Relaxed point defects in BeCdSi2P4 (I-4)

Each is one defect in a periodic cell, named by the atoms that it adds and removes. Nearby atoms may have rearranged, and its site needn't be the most stable one. Unless it was free, the lattice is the bulk crystal's, which may come from another functional.

One interstitial Cd atom (Be6Cd7P24Si12, charge +1, atomic moments summing to 0.4 μB), loosely relaxed in r2SCAN:
49
Lattice="2.6878 -8.0634 -5.2333 2.6878 8.0634 -5.2333 8.0634 -2.6878 5.2333" pbc="T T T"
Cd 5.386 -2.715 -7.874
Si 8.015 -0.061 -7.828
P 3.933 -1.274 -6.453
P 3.926 4.145 -6.473
P 6.862 -4.126 -6.431
P 9.295 -1.268 -6.434
P 6.854 1.258 -6.43
Si 5.347 -5.319 -5.255
Be 2.713 -2.655 -5.268
Be 8.068 -2.693 -5.254
Si 5.376 0.002 -5.253
Be 2.743 2.692 -5.283
Si 10.777 -0.046 -5.19
Be 7.985 2.713 -5.156
P 6.494 -6.893 -4.082
P 4.091 -3.881 -4.058
P 9.587 -3.86 -4.13
P 6.627 -1.477 -4.078
P 4.136 1.483 -4.077
P 9.52 1.476 -4.053
P 4.097 6.841 -4.059
P 12.033 -1.512 -4.034
P 6.583 3.953 -4.042
Cd 8.955 -6.243 -3.818
Si 5.317 -2.615 -2.673
Cd 8.092 -0.053 -2.672
Cd 2.638 0.061 -2.685
Cd 2.699 -5.381 -2.634
Si 10.788 -2.714 -2.612
Si 5.357 2.713 -2.649
Cd 7.303 -5.728 -1.831
P 4.109 -1.358 -1.273
P 6.674 1.494 -1.308
P 9.66 4.04 -1.322
P 9.546 -6.836 -1.176
P 9.578 -1.436 -1.232
P 1.221 1.484 -1.221
P 6.397 -3.698 -1.053
Si 8.232 2.794 -0.155
Be 5.41 -0.052 -0.098
Si 8.12 -2.67 -0.019
Si 2.681 -2.642 -0.048
Be 0.049 0.041 -0.02
P 9.358 -4.165 1.117
P 6.864 -1.199 1.147
P 9.373 1.226 1.106
Si 8.134 -5.358 2.553
Cd 5.387 -2.648 2.551
Si 8.096 0.035 2.56

One interstitial Si atom (Be6Cd6P24Si13, charge +4), loosely relaxed in r2SCAN:
49
Lattice="2.6878 -8.0634 -5.2333 2.6878 8.0634 -5.2333 8.0634 -2.6878 5.2333" pbc="T T T"
Be 5.376 0.008 -10.426
Cd 5.361 -2.499 -7.949
Cd 5.326 2.633 -7.832
Si 8.079 0.009 -7.746
P 6.824 -4.219 -6.44
P 3.902 -1.272 -6.385
P 9.335 -1.236 -6.427
P 6.861 1.286 -6.408
P 3.912 4.121 -6.418
Si 5.136 -5.397 -5.304
Be 8.083 -2.548 -5.258
Si 5.392 0.009 -5.251
Si 10.73 0.006 -5.168
Be 2.73 2.707 -5.216
Be 8.069 2.695 -5.21
Si 8.067 -5.372 -4.977
P 6.533 -6.86 -4.179
P 9.589 -3.89 -4.128
P 6.589 -1.503 -4.054
P 4.124 1.437 -4.064
P 6.66 3.948 -4.066
P 4.236 6.93 -4.06
P 4.042 -3.928 -4.035
P 11.928 -1.542 -4.015
P 9.483 1.503 -3.996
Si 5.398 2.691 -2.768
Si 5.337 -2.716 -2.654
Cd 8.134 -0.135 -2.714
Cd 2.659 -0.012 -2.671
Si 10.75 -2.647 -2.47
Cd 8.061 -5.374 -2.298
P 4.127 -1.45 -1.278
P 1.122 1.362 -1.269
P 6.527 -3.895 -1.183
P 6.635 1.531 -1.187
P 9.634 3.997 -1.228
P 9.564 -6.862 -1.149
P 9.51 -1.409 -1.115
Be 5.343 -0.151 -0.066
Be 10.728 -5.365 0.019
Si 2.706 -2.685 -0.039
Si 8.031 -2.683 0.022
Si 8.297 2.71 -0.03
P 9.287 -4.168 1.163
P 6.777 -1.197 1.176
P 9.381 1.196 1.253
Si 8.109 -5.379 2.622
Cd 5.395 -2.693 2.623
Si 8.02 -0.006 2.595

One interstitial Si atom (Be6Cd6P24Si13, charge +2), loosely relaxed in r2SCAN:
49
Lattice="2.6878 -8.0634 -5.2333 2.6878 8.0634 -5.2333 8.0634 -2.6878 5.2333" pbc="T T T"
Cd 5.406 -2.626 -7.913
Cd 5.346 2.638 -7.859
Si 8.113 -0.013 -7.805
P 6.841 -4.083 -6.472
P 3.923 -1.285 -6.433
P 9.3 -1.275 -6.402
P 6.876 1.265 -6.441
P 3.912 4.132 -6.447
Si 5.351 -5.304 -5.312
Si 5.399 -0.008 -5.263
Be 2.751 2.661 -5.266
Be 2.737 -7.976 -5.241
Be 2.711 -2.681 -5.231
Be 8.053 -2.72 -5.245
Si 10.72 -0.016 -5.17
Be 8.004 2.691 -5.176
P 6.646 -6.817 -4.11
P 9.516 -4.016 -4.088
P 6.622 -1.497 -4.06
P 4.155 1.455 -4.064
P 4.175 6.93 -4.066
P 4.094 -3.934 -4.043
P 11.948 -1.536 -4.034
P 9.473 1.484 -4.006
P 6.599 3.946 -4.041
Si 5.301 -2.642 -2.668
Cd 2.595 0.088 -2.677
Si 5.341 2.739 -2.657
Si 10.735 -2.754 -2.577
Cd 8.066 -0.07 -2.634
Cd 7.751 -5.333 -2.13
P 4.059 -1.396 -1.299
P 9.66 4.056 -1.281
P 9.506 -6.803 -1.151
P 9.547 -1.457 -1.203
P 1.171 1.531 -1.242
P 6.649 1.532 -1.244
P 6.39 -3.756 -1.064
Be 5.367 -0.189 -0.107
Si 8.286 2.762 -0.12
Si 2.67 -2.659 -0.03
Si 8.092 -2.688 0.004
P 9.33 -4.179 1.148
P 9.404 1.216 1.122
Si 6.302 1.639 1.145
P 6.838 -1.229 1.154
Si 8.007 0.118 2.522
Si 8.107 -5.37 2.59
Cd 5.371 -2.663 2.585

One interstitial Si atom (Be6Cd6P24Si13, charge +3, atomic moments summing to 0.4 μB), relaxed in r2SCAN:
49
Lattice="2.6878 -8.0634 -5.2333 2.6878 8.0634 -5.2333 8.0634 -2.6878 5.2333" pbc="T T T"
Be 5.375 0.004 -10.434
Cd 5.363 -2.54 -7.936
Si 8.073 0.004 -7.759
Cd 5.322 2.635 -7.83
P 6.798 -4.174 -6.455
P 3.895 -1.277 -6.403
P 9.32 -1.244 -6.421
P 6.857 1.278 -6.41
P 3.91 4.129 -6.419
Si 5.163 -5.358 -5.27
Be 8.05 -2.56 -5.251
Si 5.377 0.007 -5.254
Si 10.743 -0.001 -5.183
Be 2.725 2.698 -5.233
Si 8.061 -5.38 -5.025
P 6.561 -6.837 -4.143
P 9.545 -3.923 -4.105
P 6.582 -1.486 -4.053
P 4.115 1.447 -4.072
P 6.658 3.94 -4.075
P 4.216 6.915 -4.054
P 4.03 -3.906 -4.016
P 11.942 -1.535 -4.018
P 9.498 1.497 -4.022
Si 5.391 2.694 -2.756
Cd 8.129 -0.104 -2.711
Si 5.338 -2.7 -2.641
Cd 2.667 0.008 -2.649
Cd 8.076 5.367 -2.609
Si 10.748 -2.669 -2.505
Cd 8.064 -5.375 -2.313
P 4.141 -1.43 -1.254
P 9.571 -6.865 -1.151
P 6.532 -3.894 -1.175
P 1.144 1.387 -1.236
P 6.655 1.485 -1.221
P 9.612 3.978 -1.218
P 9.517 -1.422 -1.147
Be 5.383 -5.371 0.014
Be 10.725 -5.358 0.023
Si 2.707 -2.678 -0.034
Si 8.044 -2.681 0.022
Be 5.378 -0.13 -0.049
Si 8.268 2.676 -0.018
P 9.3 -4.156 1.178
P 6.793 -1.208 1.188
P 9.392 1.184 1.232
Si 8.101 -5.376 2.618
Si 8.045 -0.007 2.598

One interstitial Si atom (Be6Cd6P24Si13, charge +1, atomic moments summing to 0.4 μB), loosely relaxed in r2SCAN:
49
Lattice="2.6878 -8.0634 -5.2333 2.6878 8.0634 -5.2333 8.0634 -2.6878 5.2333" pbc="T T T"
Cd 5.426 -2.651 -7.899
Cd 5.353 2.636 -7.856
Si 8.113 -0.009 -7.804
P 6.855 -4.105 -6.445
P 3.924 -1.291 -6.445
P 9.299 -1.277 -6.399
P 6.869 1.252 -6.427
P 3.914 4.129 -6.445
Be 2.738 -7.971 -5.256
Si 5.347 -5.31 -5.295
Si 5.389 -0.02 -5.25
Be 2.747 2.65 -5.268
Be 2.713 -2.68 -5.23
Be 8.047 -2.721 -5.218
Si 10.737 -0.013 -5.188
Be 8.003 2.678 -5.171
P 6.647 -6.797 -4.092
P 6.623 -1.5 -4.054
P 4.144 1.45 -4.063
P 4.171 6.925 -4.062
P 9.434 -4.02 -4.043
P 4.094 -3.929 -4.037
P 11.961 -1.53 -4.036
P 9.49 1.479 -4.023
P 6.601 3.936 -4.031
Si 5.309 -2.652 -2.656
Cd 2.582 0.1 -2.657
Si 10.733 -2.765 -2.602
Cd 8.101 -0.073 -2.648
Si 5.345 2.72 -2.649
Cd 7.852 -5.229 -2.116
P 4.055 -1.4 -1.3
P 6.667 1.493 -1.276
P 1.149 1.563 -1.257
P 9.657 4.039 -1.281
P 9.555 -1.477 -1.207
P 9.506 -6.801 -1.144
P 6.372 -3.766 -1.028
Be 5.384 -0.197 -0.129
Si 8.289 2.732 -0.104
Si 2.672 -2.666 -0.022
Si 8.089 -2.689 0.016
Si 6.194 1.73 1.029
P 6.831 -1.223 1.146
P 9.432 1.204 1.111
P 9.341 -4.176 1.151
Si 7.974 0.166 2.485
Si 8.11 -5.374 2.587
Cd 5.379 -2.662 2.59

P in place of one Be atom (Be5Cd6P25Si12, charge +3), relaxed in r2SCAN:
48
Lattice="2.6878 -8.0634 -5.2333 2.6878 8.0634 -5.2333 8.0634 -2.6878 5.2333" pbc="T T T"
Cd 5.314 -2.743 -7.804
P 6.843 -4.132 -6.427
P 3.915 -1.268 -6.408
P 9.238 -1.261 -6.437
P 6.837 1.282 -6.384
P 3.882 4.117 -6.432
Si 5.402 -5.357 -5.168
Be 2.702 -2.702 -5.241
Be 8.028 -2.679 -5.207
Si 5.369 -0.001 -5.215
Be 2.693 2.668 -5.23
P 6.627 -6.864 -4.042
P 4.12 -3.899 -4.04
P 9.5 -3.893 -4.043
P 6.61 -1.472 -4.028
P 12.004 -1.441 -3.997
P 4.126 1.487 -4.033
P 9.507 1.464 -4.028
P 6.602 3.916 -4.029
P 4.098 6.823 -3.981
Cd 2.737 -0.071 -2.687
Si 5.369 -7.979 -2.571
Cd 8.058 -5.372 -2.625
Cd 2.737 -5.342 -2.582
Si 10.749 -2.755 -2.578
Si 5.386 -2.697 -2.61
Cd 8.065 -0.023 -2.627
Si 5.371 2.688 -2.602
P 1.254 1.407 -1.265
P 9.506 3.951 -1.259
P 9.55 -6.814 -1.218
P 6.594 -3.953 -1.204
P 4.177 -1.428 -1.201
P 9.567 -1.427 -1.219
P 6.616 1.444 -1.215
Si 8.032 -8.022 -0.084
Si 2.71 -2.708 -0.073
Si 8.08 -2.698 -0.053
Be 5.388 -5.348 0.017
Be 5.393 0.004 -0.01
Si 8.025 2.66 0.063
P 9.332 -4.163 1.144
P 6.817 -1.239 1.14
P 9.319 1.184 1.194
Si 8.139 -5.38 2.566
Cd 5.332 -2.619 2.557
Si 7.996 -0.012 2.571
P 8.066 -2.687 5.225

P in place of one Be atom (Be5Cd6P25Si12, charge +1), loosely relaxed in r2SCAN:
48
Lattice="2.6878 -8.0634 -5.2333 2.6878 8.0634 -5.2333 8.0634 -2.6878 5.2333" pbc="T T T"
P 5.423 -0.018 -10.227
Cd 5.374 -2.695 -7.86
Si 8.049 -0.025 -7.885
P 6.845 -4.143 -6.457
P 3.909 -1.216 -6.493
P 6.833 1.253 -6.493
P 9.239 -1.221 -6.439
P 3.924 4.088 -6.424
Si 5.375 0.013 -5.269
Si 5.383 -5.373 -5.212
Be 8.042 -2.677 -5.248
Si 10.585 0.154 -5.241
Be 2.694 2.683 -5.206
P 6.612 -6.871 -4.06
P 4.126 -3.892 -4.068
P 6.63 -1.458 -4.073
P 11.786 -1.278 -4.087
P 4.307 6.615 -4.091
P 9.493 -3.876 -4.049
P 4.133 1.46 -4.024
P 9.403 1.589 -3.992
P 6.738 3.816 -4.011
Cd 2.668 -5.387 -2.682
Cd 8.06 -5.378 -2.661
Si 5.41 -2.688 -2.657
Si 10.712 -2.633 -2.626
Cd 2.712 -0.059 -2.62
Cd 8.054 -0.01 -2.622
Si 5.406 2.66 -2.61
Cd 8.05 5.404 -2.576
P 9.501 -6.79 -1.19
P 6.601 -3.944 -1.234
P 4.211 -1.473 -1.222
P 9.527 -1.414 -1.176
P 1.195 1.392 -1.207
P 6.617 1.438 -1.173
P 9.588 3.976 -1.16
Be 5.387 -5.368 -0.044
Be 10.762 -5.357 -0.046
Si 2.852 -2.842 -0.041
Si 8.054 -2.692 -0.02
Be 5.386 -0.014 0
Si 8.056 2.684 0.07
P 9.327 -4.159 1.167
P 6.787 -1.243 1.19
P 9.292 1.184 1.242
Si 8.13 -5.361 2.626
Si 7.972 -0.019 2.638

P in place of one Be atom (Be5Cd6P25Si12, charge +2, atomic moments summing to 0.5 μB), relaxed in r2SCAN:
48
Lattice="2.6878 -8.0634 -5.2333 2.6878 8.0634 -5.2333 8.0634 -2.6878 5.2333" pbc="T T T"
P 5.388 0.001 -10.362
Cd 5.343 -2.72 -7.833
P 3.914 -1.242 -6.45
P 6.843 -4.141 -6.443
P 9.241 -1.246 -6.434
P 6.842 1.264 -6.438
P 3.9 4.106 -6.426
Be 2.703 -2.684 -5.26
Si 5.391 -5.367 -5.192
Be 8.033 -2.681 -5.227
Si 5.374 0.006 -5.24
Be 2.692 2.675 -5.219
P 6.621 -6.867 -4.051
P 4.123 -3.896 -4.054
P 9.494 -3.887 -4.046
P 6.621 -1.465 -4.049
P 11.879 -1.339 -4.023
P 4.129 1.475 -4.03
P 9.455 1.528 -4.01
P 6.669 3.862 -4.025
P 4.221 6.706 -4.028
Cd 2.731 -0.071 -2.66
Si 5.372 -8.036 -2.61
Cd 2.71 -5.36 -2.623
Cd 8.059 -5.377 -2.639
Si 5.398 -2.693 -2.633
Si 10.726 -2.7 -2.598
Cd 8.059 -0.015 -2.624
Si 5.39 2.672 -2.608
P 9.526 -6.804 -1.2
P 6.595 -3.95 -1.219
P 4.196 -1.451 -1.21
P 9.544 -1.421 -1.197
P 1.227 1.395 -1.244
P 6.618 1.442 -1.192
P 9.543 3.971 -1.22
Si 2.78 -2.772 -0.053
Si 7.965 -7.97 -0.042
Be 5.389 -5.36 -0.009
Si 8.064 -2.696 -0.039
Be 5.39 -0.004 -0.006
Si 8.044 2.676 0.064
P 9.328 -4.161 1.153
P 6.803 -1.24 1.164
P 9.304 1.184 1.217
Si 8.133 -5.368 2.595
Cd 5.341 -2.636 2.596
Si 7.984 -0.015 2.605

P in place of one Cd atom (Be6Cd5P25Si12, charge +3), relaxed in r2SCAN:
48
Lattice="2.6878 -8.0634 -5.2333 2.6878 8.0634 -5.2333 8.0634 -2.6878 5.2333" pbc="T T T"
Cd 5.381 -2.701 -7.855
P 6.718 1.35 -6.587
P 4.022 3.999 -6.58
P 6.822 -4.113 -6.391
P 3.888 -1.315 -6.404
P 9.233 -1.204 -6.401
Si 5.376 -5.441 -5.242
Be 8.05 -2.682 -5.227
Si 5.266 -0.004 -5.225
P 9.621 -3.809 -4.111
P 6.532 -1.525 -4.089
P 9.429 1.454 -4.077
P 4.136 6.805 -4.06
P 6.682 -6.815 -4.043
P 4.096 1.474 -4.017
P 6.619 3.889 -3.999
P 4.014 -4.013 -3.903
P 12.101 -1.383 -3.916
Si 5.406 -8.047 -2.707
P 2.68 -5.388 -2.65
Cd 8.131 -5.278 -2.67
Cd 8 -0.054 -2.644
Cd 2.666 -0.027 -2.617
Si 5.351 2.675 -2.578
Cd 8.079 5.369 -2.588
Si 5.345 -2.675 -2.534
Si 10.76 -2.696 -2.523
P 9.556 -6.783 -1.244
P 6.604 -3.941 -1.211
P 4.17 -1.393 -1.171
P 9.51 -1.425 -1.2
P 1.213 1.43 -1.204
P 6.602 1.432 -1.198
P 9.626 3.89 -1.182
Si 8.061 -7.97 -0.042
Be 10.679 -5.405 0.026
Be 5.342 -5.311 -0.029
Si 2.773 -2.697 0.001
Si 8.044 -2.674 0.004
Be 10.759 -0.062 -0.017
Be 0.085 0 0.007
Be 5.425 0.015 0.022
Si 8.103 2.669 -0.032
P 9.303 -4.157 1.174
P 6.814 -1.218 1.219
P 9.353 1.213 1.164
Si 8.056 -5.397 2.522
Si 8.096 0.001 2.596

P in place of one Cd atom (Be6Cd5P25Si12, charge +2, atomic moments summing to 0.5 μB), relaxed in r2SCAN:
48
Lattice="2.6878 -8.0634 -5.2333 2.6878 8.0634 -5.2333 8.0634 -2.6878 5.2333" pbc="T T T"
Cd 5.381 -2.701 -7.853
P 5.371 2.704 -7.808
P 3.903 4.092 -6.57
P 6.835 1.222 -6.538
P 6.832 -4.119 -6.399
P 3.897 -1.3 -6.404
P 9.292 -1.25 -6.39
Be 2.76 -8.037 -5.21
Si 5.37 -5.435 -5.242
Be 8.066 -2.691 -5.217
Si 5.33 -0.019 -5.242
P 9.604 -3.823 -4.071
P 6.545 -1.541 -4.068
P 4.122 1.474 -4.054
P 9.442 1.466 -4.062
P 4.138 6.812 -4.054
P 6.664 -6.838 -4.041
P 6.61 3.895 -4.041
P 4.004 -4.02 -3.939
P 12.128 -1.34 -3.906
Si 5.436 -8.107 -2.667
Cd 8.108 -5.302 -2.664
Si 5.326 -2.705 -2.554
Cd 2.681 -0.015 -2.65
Cd 8.008 -0.047 -2.647
Si 5.358 2.682 -2.602
Si 10.786 -2.672 -2.536
P 9.546 -6.79 -1.235
P 6.588 -3.951 -1.208
P 4.156 -1.407 -1.188
P 9.518 -1.422 -1.205
P 1.22 1.423 -1.217
P 6.604 1.444 -1.205
P 9.578 3.952 -1.176
Si 8.075 -7.989 -0.013
Be 5.346 -5.357 -0.032
Be 10.687 -5.401 0.021
Si 2.719 -2.698 -0.028
Si 8.043 -2.675 -0.013
Be 5.411 0.017 0.005
Be 10.752 -0.03 -0.026
Si 8.094 2.688 -0.02
P 9.288 -4.152 1.17
P 6.815 -1.213 1.197
P 9.342 1.213 1.172
Si 8.017 -5.344 2.553
Cd 5.382 -2.695 2.612
Si 8.084 0 2.6

Be in place of one P atom (Be7Cd6P23Si12, charge +1), loosely relaxed in r2SCAN:
48
Lattice="2.6878 -8.0634 -5.2333 2.6878 8.0634 -5.2333 8.0634 -2.6878 5.2333" pbc="T T T"
Cd 5.508 -2.759 -7.762
Si 8.102 -0.042 -7.83
P 3.887 -1.266 -6.472
P 6.87 1.238 -6.466
P 3.869 4.1 -6.479
P 9.321 -1.269 -6.425
Si 5.444 -5.457 -5.286
Be 2.714 -2.71 -5.251
Si 5.368 -0.039 -5.312
Si 5.327 5.335 -5.28
Be 2.718 -8.059 -5.199
Be 8.148 -2.63 -5.169
Si 10.734 0.005 -5.194
P 4.021 1.412 -4.226
P 4.219 -3.94 -4.117
P 6.651 3.89 -4.133
P 6.692 -6.895 -4.035
P 9.553 -3.823 -3.971
P 6.645 -1.406 -4.013
P 12.019 -1.439 -4.025
P 9.441 1.472 -3.985
P 4.157 6.812 -4.016
Si 5.408 2.495 -2.939
Si 5.421 -2.72 -2.661
Cd 2.691 -0.019 -2.67
Cd 8.133 -5.371 -2.633
Cd 2.739 -5.345 -2.649
Si 10.746 -2.583 -2.582
Cd 8.06 5.314 -2.61
Cd 7.687 0.359 -2.454
P 4.124 -1.514 -1.263
P 9.4 -1.317 -1.264
P 9.533 -6.825 -1.17
P 6.618 -3.96 -1.234
P 1.245 1.394 -1.212
P 9.588 3.97 -1.166
P 4.489 3.683 -1.147
Be 6.294 2.15 -0.977
Be 10.663 0.029 -0.059
Be 5.412 -5.386 -0.048
Si 8.081 -2.704 -0.047
Si 8.119 2.747 0.098
Be 5.151 -0.419 0.235
P 9.316 -4.187 1.158
P 6.854 -1.245 1.191
P 9.361 1.223 1.284
Si 8.045 -5.352 2.606
Si 8.071 -0.001 2.65

Be in place of one P atom (Be7Cd6P23Si12, charge +3), loosely relaxed in r2SCAN:
48
Lattice="2.6878 -8.0634 -5.2333 2.6878 8.0634 -5.2333 8.0634 -2.6878 5.2333" pbc="T T T"
Cd 5.401 -2.617 -7.905
Cd 5.384 2.656 -7.87
P 9.334 -1.265 -6.458
P 6.9 1.244 -6.481
P 6.943 -4.248 -6.433
P 3.904 -1.286 -6.419
P 3.877 4.055 -6.44
Si 5.298 -5.455 -5.331
Si 5.432 -0.032 -5.307
Si 5.34 5.313 -5.286
Be 8.125 -2.632 -5.239
Si 10.738 -0.007 -5.217
Be 2.687 8.043 -5.222
P 6.706 -6.849 -4.189
P 4.139 -3.97 -4.099
P 9.592 -3.886 -4.111
P 4.162 1.404 -4.082
P 6.695 3.9 -4.092
P 4.208 6.856 -4.069
P 6.636 -1.487 -4.039
P 11.986 -1.498 -4.047
P 9.47 1.479 -4.02
Si 5.367 2.718 -2.808
Si 5.392 -2.767 -2.678
Cd 2.671 -0.027 -2.692
Si 5.459 -8.075 -2.622
Cd 8.121 -5.377 -2.589
Si 10.781 -2.663 -2.577
Cd 8.037 0.011 -2.616
P 4.098 -1.551 -1.31
P 1.174 1.359 -1.269
P 9.533 -6.841 -1.196
P 6.596 -3.984 -1.245
P 9.501 -1.433 -1.177
P 9.58 3.922 -1.215
Si 8.128 2.651 -0.057
Be 5.406 -5.403 -0.042
Be 10.754 -5.418 -0.009
Si 8.061 -2.753 -0.033
Be 10.718 -0.013 -0.003
Be 5.695 2.676 0.002
Be 5.142 -0.428 0.144
P 6.832 -1.235 1.122
P 9.312 -4.213 1.163
P 9.328 1.191 1.231
Si 8.08 -5.403 2.607
Cd 5.423 -2.711 2.603
Si 8.028 -0.019 2.6

Be in place of one P atom (Be7Cd6P23Si12, charge +2, atomic moments summing to 0.5 μB), loosely relaxed in r2SCAN:
48
Lattice="2.6878 -8.0634 -5.2333 2.6878 8.0634 -5.2333 8.0634 -2.6878 5.2333" pbc="T T T"
Cd 5.467 -2.665 -7.835
P 3.87 -1.275 -6.462
P 9.336 -1.284 -6.461
P 6.897 1.235 -6.493
P 3.877 4.067 -6.479
Si 5.361 -5.465 -5.351
Si 5.389 -0.041 -5.33
Si 5.348 5.286 -5.283
Be 8.123 -2.64 -5.234
Si 10.717 -0.019 -5.197
Be 2.703 8.035 -5.221
P 6.723 -6.868 -4.164
P 4.122 1.419 -4.173
P 4.18 -3.963 -4.138
P 9.585 -3.853 -4.064
P 6.673 3.853 -4.109
P 4.21 6.833 -4.063
P 11.995 -1.489 -4.048
P 6.652 -1.433 -4.032
P 9.439 1.445 -3.991
Si 5.544 2.431 -2.808
Cd 2.724 -5.388 -2.661
Si 5.411 -2.749 -2.697
Cd 2.699 -0.028 -2.722
Si 5.457 -8.094 -2.618
Cd 8.128 -5.372 -2.573
Si 10.742 -2.59 -2.567
Cd 8.08 5.306 -2.647
Cd 7.64 0.393 -2.441
P 6.603 -3.97 -1.25
P 4.103 -1.556 -1.311
P 9.385 -1.319 -1.268
P 1.202 1.349 -1.264
P 9.525 -6.858 -1.183
P 4.371 3.692 -1.238
P 9.578 3.925 -1.203
Si 8.069 -2.718 -0.059
Be 5.417 -5.401 -0.047
Be 10.754 -5.415 -0.028
Be 10.704 -0.008 -0.046
Be 5.773 2.633 0.048
Si 8.154 2.672 0.028
Be 5.158 -0.431 0.138
P 9.307 -4.202 1.138
P 6.829 -1.249 1.147
P 9.361 1.189 1.267
Si 8.061 -5.392 2.586
Si 8.041 -0.031 2.615

Be in place of one Si atom (Be7Cd6P24Si11, charge -2), relaxed in r2SCAN:
48
Lattice="2.6878 -8.0634 -5.2333 2.6878 8.0634 -5.2333 8.0634 -2.6878 5.2333" pbc="T T T"
Be 5.38 -0.005 -10.438
Cd 5.323 -2.647 -7.813
Si 8.054 0.047 -7.808
Cd 5.428 2.634 -7.811
P 6.847 -4.114 -6.439
P 9.281 -1.257 -6.428
P 3.912 -1.215 -6.371
P 6.846 1.204 -6.368
P 3.917 4.122 -6.432
Be 2.71 -2.664 -5.261
Be 8.055 2.658 -5.262
Si 5.373 -5.363 -5.246
Be 8.03 -2.679 -5.19
Be 5.374 -0.004 -5.241
Si 10.748 -0.016 -5.22
Be 2.716 2.676 -5.192
P 6.621 -6.855 -4.054
P 6.574 -1.464 -4.102
P 4.166 1.457 -4.111
P 4.122 -3.915 -4.033
P 9.499 -3.902 -4.046
P 11.99 -1.487 -4.009
P 9.5 1.458 -4.022
P 6.617 3.897 -4.039
P 4.143 6.846 -4.015
Si 5.427 -2.677 -2.654
Cd 8.015 -0.064 -2.661
Cd 2.735 0.044 -2.668
Si 5.311 2.67 -2.656
Cd 8.059 -5.381 -2.627
Si 10.764 -2.74 -2.57
Cd 8.056 5.368 -2.622
P 9.533 -6.822 -1.19
P 6.59 -3.946 -1.19
P 4.175 -1.442 -1.225
P 9.54 -1.426 -1.2
P 1.213 1.422 -1.199
P 6.581 1.445 -1.235
P 9.542 3.931 -1.195
Si 2.7 -2.677 -0.006
Si 8.072 -2.685 -0.017
Be 5.378 0.008 -0.021
Si 8.042 2.681 -0.011
P 9.311 -4.155 1.2
P 6.816 -1.218 1.192
P 9.305 1.219 1.19
Si 8.076 -5.384 2.621
Si 8.066 -0.001 2.622

Be in place of one Si atom (Be7Cd6P24Si11, charge -1, atomic moments summing to 0.5 μB), loosely relaxed in r2SCAN:
48
Lattice="2.6878 -8.0634 -5.2333 2.6878 8.0634 -5.2333 8.0634 -2.6878 5.2333" pbc="T T T"
Be 5.384 0.001 -10.449
Cd 5.328 -2.643 -7.81
Cd 5.425 2.642 -7.807
P 6.847 -4.113 -6.436
P 9.265 -1.249 -6.426
P 6.86 1.192 -6.357
P 3.91 4.115 -6.425
P 3.887 -1.198 -6.345
Be 5.38 0.003 -5.258
Be 8.052 2.663 -5.261
Si 5.376 -5.366 -5.248
Be 8.034 -2.677 -5.205
Si 10.752 -0.014 -5.233
Be 2.709 2.683 -5.198
P 6.631 -6.849 -4.06
P 9.487 -3.912 -4.059
P 6.592 -1.46 -4.086
P 4.154 1.45 -4.103
P 4.124 -3.919 -4.029
P 12 -1.482 -4.014
P 9.5 1.45 -4.022
P 6.618 3.905 -4.041
P 4.13 6.85 -4.018
Si 5.423 -2.677 -2.654
Cd 2.736 0.04 -2.65
Si 5.321 2.674 -2.669
Si 5.369 -8.013 -2.605
Cd 8.06 -5.383 -2.623
Si 10.763 -2.747 -2.614
Cd 8.028 -0.055 -2.644
Cd 8.056 5.369 -2.619
P 9.535 -6.818 -1.189
P 6.587 -3.954 -1.189
P 9.563 -1.452 -1.184
P 4.177 -1.444 -1.213
P 1.213 1.428 -1.198
P 6.576 1.441 -1.227
P 9.545 3.936 -1.19
Be 10.762 -5.36 -0.024
Si 2.694 -2.678 -0.007
Si 8.065 -2.698 -0.014
Be 5.381 0.002 -0.018
Si 8.043 2.682 -0.021
P 9.318 -4.154 1.209
P 6.815 -1.222 1.192
P 9.301 1.23 1.2
Si 8.072 -5.382 2.614
Si 8.063 -0.002 2.618

Cd in place of one P atom (Be6Cd7P23Si12, charge +1), loosely relaxed in r2SCAN:
48
Lattice="2.6878 -8.0634 -5.2333 2.6878 8.0634 -5.2333 8.0634 -2.6878 5.2333" pbc="T T T"
Si 8.069 -0.008 -7.83
Cd 5.514 -2.66 -7.695
P 3.879 -1.232 -6.454
P 3.838 4.096 -6.457
P 7.009 -4.227 -6.409
P 9.304 -1.237 -6.429
P 6.846 1.259 -6.447
Si 5.407 -5.377 -5.292
Si 5.338 0.013 -5.288
Be 2.744 -8.004 -5.218
Be 2.697 -2.673 -5.248
Be 8.131 -2.691 -5.228
Si 5.288 5.313 -5.238
P 4.028 1.467 -4.178
P 4.145 -3.924 -4.083
P 6.562 -1.491 -4.092
P 9.493 1.544 -4.052
P 6.605 3.876 -4.054
P 6.639 -6.856 -4.036
P 9.57 -3.839 -4.004
P 12.007 -1.424 -4.045
P 4.134 6.851 -4.027
Cd 8.1 -0.075 -2.817
Si 5.323 2.547 -2.768
Cd 8.114 -5.346 -2.659
Cd 2.685 0.016 -2.665
Cd 2.697 -5.347 -2.628
Si 5.368 -2.721 -2.644
Si 10.759 -2.604 -2.603
P 9.542 -6.783 -1.202
P 6.588 -3.953 -1.234
P 4.052 -1.537 -1.247
P 9.481 -1.374 -1.202
P 1.242 1.442 -1.222
P 9.627 4.052 -1.198
Cd 6.534 1.327 -0.876
Si 8.048 -2.698 -0.052
Si 8.073 -8.026 -0.006
Be 5.356 -5.355 -0.028
Be 10.675 0.047 -0.014
Si 8.282 2.798 0.145
Be 5 -0.467 0.284
P 6.853 -1.136 1.122
P 9.304 -4.149 1.164
P 9.477 1.27 1.343
Si 8.065 -5.323 2.621
Cd 5.367 -2.691 2.59
Si 8.105 0.064 2.628
